Relaxed structures from a DFT study of interstitial vanadium (V, which isn't a vacancy) in Si (Fd-3m)

They can include metastable forms, forms that only their symmetry keeps from distorting, and reference structures, such as a clean host or a free molecule. Many lattices were held, and may come from another functional. Learned potentials proposed many of the starting structures, and made any amorphous part.

A supercell with the defect (216 Si and 1 V atoms, charge +1, net moment 2 μB), relaxed in HSE06:
217
Lattice="16.3327 0 0 0 0 16.3327 0 -16.3327 0" pbc="T T T"
Si 6.124 -15.652 0.679
Si 0.691 -15.636 0.696
Si 11.523 -15.564 0.727
Si 3.408 -12.927 0.683
Si 8.834 -12.917 0.67
Si 14.307 -12.92 0.694
Si 0.683 -10.204 0.682
Si 6.124 -10.205 0.681
Si 11.57 -10.207 0.68
Si 3.406 -7.487 0.68
Si 8.848 -7.485 0.683
Si 14.291 -7.487 0.679
Si 0.693 -4.777 0.671
Si 6.125 -4.763 0.682
Si 11.562 -4.758 0.688
Si 14.38 -2.087 0.726
Si 3.404 -2.041 0.68
Si 8.853 -2.048 0.687
Si 4.766 -14.291 2.043
Si 15.659 -14.283 2.049
Si 2.044 -11.566 2.041
Si 7.48 -11.564 2.045
Si 12.931 -11.563 2.043
Si 4.763 -8.847 2.043
Si 10.207 -8.849 2.042
Si 15.653 -8.845 2.043
Si 2.047 -6.131 2.045
Si 7.484 -6.126 2.042
Si 12.93 -6.128 2.038
Si 4.763 -3.404 2.042
Si 10.201 -3.409 2.048
Si 2.048 -0.68 2.043
Si 7.483 -0.681 2.038
Si 12.924 -0.686 2.036
Si 10.157 -14.25 2.093
Si 15.693 -3.453 2.093
Si 3.407 -15.651 3.406
Si 8.827 -15.665 3.422
Si 14.295 -15.649 3.393
Si 0.687 -12.924 3.408
Si 6.123 -12.929 3.404
Si 11.579 -12.917 3.416
Si 3.403 -10.207 3.404
Si 8.846 -10.207 3.403
Si 14.292 -10.204 3.405
Si 0.681 -7.488 3.404
Si 6.124 -7.487 3.404
Si 11.566 -7.485 3.401
Si 3.404 -4.765 3.403
Si 8.841 -4.77 3.409
Si 14.279 -4.783 3.422
Si 0.693 -2.032 3.416
Si 6.125 -2.044 3.401
Si 11.562 -2.049 3.396
Si 2.044 -14.291 4.766
Si 7.476 -14.288 4.774
Si 12.932 -14.295 4.764
Si 4.763 -11.568 4.765
Si 10.204 -11.564 4.769
Si 15.652 -11.566 4.766
Si 2.042 -8.848 4.765
Si 7.484 -8.847 4.765
Si 12.929 -8.844 4.763
Si 4.764 -6.126 4.764
Si 10.207 -6.126 4.766
Si 15.655 -6.135 4.774
Si 2.047 -3.407 4.769
Si 7.484 -3.403 4.766
Si 12.93 -3.399 4.767
Si 4.767 -0.682 4.764
Si 10.212 -0.681 4.766
Si 15.648 -0.679 4.764
Si 0.68 -15.651 6.123
Si 6.119 -15.653 6.13
Si 11.57 -15.652 6.125
Si 3.403 -12.93 6.126
Si 8.845 -12.929 6.127
Si 14.293 -12.931 6.123
Si 0.682 -10.208 6.126
Si 6.124 -10.208 6.125
Si 11.569 -10.205 6.126
Si 3.403 -7.487 6.125
Si 8.846 -7.487 6.126
Si 14.29 -7.49 6.13
Si 0.681 -4.765 6.127
Si 6.124 -4.765 6.125
Si 11.567 -4.763 6.124
Si 3.405 -2.041 6.126
Si 8.848 -2.044 6.124
Si 14.291 -2.041 6.125
Si 4.76 -14.29 7.489
Si 10.207 -14.291 7.483
Si 15.653 -14.291 7.485
Si 2.042 -11.569 7.487
Si 7.484 -11.568 7.486
Si 12.931 -11.568 7.482
Si 4.764 -8.848 7.486
Si 10.206 -8.847 7.486
Si 15.653 -8.85 7.489
Si 2.042 -6.126 7.486
Si 7.485 -6.126 7.486
Si 12.929 -6.125 7.484
Si 4.763 -3.405 7.486
Si 10.207 -3.404 7.487
Si 15.653 -3.404 7.484
Si 2.042 -0.68 7.483
Si 7.485 -0.682 7.483
Si 12.93 -0.681 7.484
Si 3.402 -15.654 8.848
Si 8.843 -15.651 8.842
Si 14.291 -15.653 8.844
Si 0.681 -12.93 8.846
Si 6.123 -12.93 8.846
Si 11.567 -12.927 8.842
Si 3.403 -10.208 8.847
Si 8.846 -10.207 8.846
Si 14.29 -10.209 8.848
Si 0.681 -7.488 8.847
Si 6.124 -7.487 8.846
Si 11.569 -7.487 8.844
Si 3.403 -4.765 8.847
Si 8.846 -4.765 8.845
Si 14.292 -4.767 8.843
Si 0.683 -2.044 8.842
Si 6.124 -2.041 8.844
Si 11.57 -2.042 8.845
Si 2.043 -14.289 10.207
Si 7.484 -14.291 10.205
Si 12.93 -14.289 10.2
Si 4.763 -11.569 10.207
Si 10.208 -11.566 10.206
Si 15.654 -11.568 10.207
Si 2.042 -8.848 10.207
Si 7.485 -8.848 10.207
Si 12.93 -8.844 10.208
Si 4.764 -6.126 10.207
Si 10.204 -6.131 10.203
Si 15.652 -6.126 10.206
Si 2.044 -3.401 10.206
Si 7.48 -3.406 10.203
Si 12.931 -3.404 10.201
Si 4.766 -0.68 10.207
Si 10.206 -0.68 10.201
Si 15.654 -0.682 10.2
Si 0.688 -15.664 11.562
Si 6.126 -15.651 11.569
Si 11.554 -15.636 11.558
Si 3.403 -12.93 11.569
Si 8.841 -12.924 11.563
Si 14.28 -12.923 11.562
Si 0.68 -10.207 11.569
Si 6.123 -10.208 11.568
Si 11.567 -10.203 11.566
Si 3.403 -7.488 11.569
Si 8.845 -7.488 11.568
Si 14.293 -7.485 11.569
Si 0.687 -4.769 11.563
Si 6.123 -4.765 11.569
Si 11.579 -4.777 11.556
Si 14.307 -2.056 11.557
Si 3.408 -2.044 11.566
Si 8.834 -2.032 11.557
Si 4.764 -14.291 12.929
Si 10.201 -14.283 12.922
Si 15.676 -14.267 12.906
Si 2.043 -11.568 12.928
Si 7.484 -11.566 12.93
Si 12.929 -11.561 12.928
Si 4.761 -8.85 12.929
Si 10.207 -8.845 12.929
Si 15.653 -8.846 12.929
Si 2.044 -6.126 12.93
Si 7.476 -6.135 12.927
Si 12.931 -6.125 12.933
Si 10.157 -3.453 12.889
Si 4.765 -3.404 12.93
Si 15.661 -3.41 12.921
Si 2.049 -0.681 12.928
Si 7.485 -0.679 12.934
Si 12.914 -0.696 12.866
Si 11.524 -2.087 14.202
Si 3.406 -15.653 14.291
Si 8.857 -15.649 14.287
Si 14.324 -15.621 14.257
Si 0.687 -12.923 14.303
Si 6.126 -12.931 14.289
Si 11.555 -12.92 14.275
Si 3.401 -10.209 14.293
Si 8.844 -10.204 14.29
Si 14.291 -10.205 14.291
Si 0.68 -7.485 14.289
Si 6.12 -7.49 14.292
Si 11.57 -7.487 14.291
Si 3.407 -4.767 14.29
Si 8.827 -4.783 14.303
Si 14.295 -4.754 14.287
Si 0.692 -2.056 14.275
Si 6.124 -2.041 14.291
V 12.945 -0.666 15.638
Si 2.049 -14.289 15.653
Si 7.486 -14.295 15.65
Si 12.914 -14.231 15.669
Si 4.767 -11.568 15.651
Si 10.207 -11.563 15.651
Si 15.654 -11.561 15.653
Si 2.042 -8.844 15.652
Si 7.486 -8.844 15.653
Si 12.93 -8.846 15.652
Si 4.766 -6.125 15.653
Si 10.211 -6.127 15.652
Si 15.648 -6.125 15.651
Si 2.048 -3.404 15.651
Si 7.483 -3.399 15.652
Si 12.924 -3.397 15.658
Si 4.765 -0.681 15.652
Si 10.213 -0.686 15.658
Si 15.715 -0.697 15.669
